Relaxed surfaces of MnAl9Co10 (I4/m)

Miller indices refer to the conventional cell with roughly a = 9.0 Å, c = 5.7 Å. A slab's termination, or an adsorbate's site, needn't be the most stable one. Unless it was free, the lattice is the bulk crystal's, which may come from another functional.

A (210) slab (36 Al, 40 Co and 4 Mn atoms), relaxed in r2SCAN:
80
Lattice="5.7072 0 0 0 19.9824 0 0 0 20.3153" pbc="T T F"
Al 2.854 1.939 7.15
Co 1.458 3.946 7.137
Co 4.249 3.946 7.137
Al 2.854 5.963 7.144
Co 1.373 7.95 7.147
Co 4.334 7.95 7.147
Al 0 10.028 7.142
Mn 2.854 9.992 7.134
Co 1.414 12.05 7.129
Co 4.294 12.05 7.129
Al 0 14.049 7.133
Al 2.854 14.044 7.139
Al 0 17.941 7.129
Al 2.854 17.949 7.127
Al 0 1.971 7.175
Al 0 5.91 7.193
Co 1.43 15.984 7.231
Co 4.277 15.984 7.231
Co 1.421 19.94 7.157
Co 4.286 19.94 7.157
Mn 0 3.976 9.108
Al 2.854 3.983 9.141
Al 2.854 8.001 9.117
Al 0 12.006 9.13
Al 2.854 11.995 9.113
Al 0 19.965 9.136
Al 2.854 19.957 9.145
Co 1.426 1.988 9.19
Co 4.282 1.988 9.19
Co 1.433 5.987 9.167
Co 4.274 5.987 9.167
Al 0 7.995 9.155
Co 1.429 9.993 9.176
Co 4.278 9.993 9.176
Co 1.424 13.995 9.187
Co 4.283 13.995 9.187
Al 0 15.988 9.166
Al 2.854 16.001 9.18
Co 1.43 17.979 9.175
Co 4.278 17.979 9.175
Co 1.428 0.01 11.125
Co 4.279 0.01 11.125
Co 1.424 4.001 11.14
Co 4.283 4.001 11.14
Al 0 5.979 11.135
Al 2.854 5.993 11.149
Co 1.429 7.986 11.128
Co 4.278 7.986 11.128
Co 1.424 11.987 11.139
Co 4.283 11.987 11.139
Co 1.421 15.994 11.148
Co 4.286 15.994 11.148
Al 0 2.023 11.171
Al 2.854 2.016 11.179
Al 0 9.986 11.202
Al 2.854 9.975 11.185
Al 0 13.98 11.198
Al 2.854 13.986 11.16
Al 0 17.998 11.174
Mn 2.854 18.005 11.207
Al 2.854 0.027 13.141
Co 1.424 5.997 13.085
Co 4.284 5.997 13.085
Al 2.854 16.071 13.123
Al 0 0.06 13.165
Co 1.433 2.041 13.158
Co 4.274 2.041 13.158
Al 0 4.032 13.188
Al 2.854 4.04 13.187
Al 0 7.937 13.177
Al 2.854 7.931 13.182
Co 1.44 9.93 13.187
Co 4.267 9.93 13.187
Mn 0 11.988 13.181
Al 2.854 11.953 13.174
Co 1.48 14.03 13.168
Co 4.227 14.03 13.168
Al 0 16.018 13.171
Co 1.396 18.034 13.178
Co 4.311 18.034 13.178

A (210) slab with N added as an adsorbate (36 Al, 40 Co, 4 Mn and 1 N atoms, net moment 2.5 μB), relaxed in r2SCAN with the first 40 atoms held:
81
Lattice="5.7072 0 0 0 19.9824 0 0 0 20.3153" pbc="T T F"
Al 2.854 1.939 5.9
Al 0 1.971 5.925
Co 1.458 3.946 5.887
Co 4.249 3.946 5.887
Al 0 5.91 5.943
Al 2.854 5.963 5.894
Co 1.373 7.95 5.897
Co 4.334 7.95 5.897
Al 0 10.028 5.892
Mn 2.854 9.992 5.884
Co 1.414 12.05 5.879
Co 4.294 12.05 5.879
Al 0 14.049 5.883
Al 2.854 14.044 5.889
Al 0 17.941 5.879
Al 2.854 17.949 5.877
Co 1.421 19.94 5.907
Co 4.286 19.94 5.907
Co 1.43 15.984 5.981
Co 4.277 15.984 5.981
Co 1.426 1.988 7.94
Co 4.282 1.988 7.94
Mn 0 3.976 7.858
Al 2.854 3.983 7.891
Co 1.433 5.987 7.917
Co 4.274 5.987 7.917
Al 0 7.995 7.905
Al 2.854 8.001 7.867
Co 1.429 9.993 7.926
Co 4.278 9.993 7.926
Al 0 12.006 7.88
Al 2.854 11.995 7.863
Co 1.424 13.995 7.937
Co 4.283 13.995 7.937
Al 0 15.988 7.916
Al 2.854 16.001 7.93
Co 1.43 17.979 7.925
Co 4.278 17.979 7.925
Al 0 19.965 7.886
Al 2.854 19.957 7.895
Co 1.427 0.01 9.873
Co 4.28 0.01 9.873
Al 0 2.021 9.918
Al 2.854 2.011 9.928
Co 1.426 3.999 9.89
Co 4.282 3.999 9.89
Al 0 5.975 9.887
Al 2.854 5.998 9.898
Co 1.435 8 9.897
Co 4.273 8 9.897
Al 0 9.984 9.899
Al 2.854 9.999 9.922
Co 1.405 11.988 9.907
Co 4.302 11.988 9.907
Al 0 13.993 9.924
Al 2.854 13.988 9.908
Co 1.423 15.994 9.898
Co 4.284 15.994 9.898
Al 0 17.996 9.924
Mn 2.854 17.997 9.96
Co 1.444 5.992 11.845
Co 4.263 5.992 11.845
Al 0 0.047 11.916
Al 2.854 0.02 11.888
Co 1.428 2.03 11.902
Co 4.279 2.03 11.902
Al 0 4.026 11.934
Al 2.854 4.015 11.933
Al 0 7.878 11.902
Al 2.854 12.007 11.921
Co 1.434 14.018 11.891
Co 4.273 14.018 11.891
Al 0 16.015 11.927
Al 2.854 16.041 11.889
Co 1.402 18.025 11.924
Co 4.306 18.025 11.924
Al 2.854 7.974 11.972
Co 1.365 9.988 11.958
Co 4.342 9.988 11.958
Mn 0 12.1 11.975
N 0 10.608 12.937
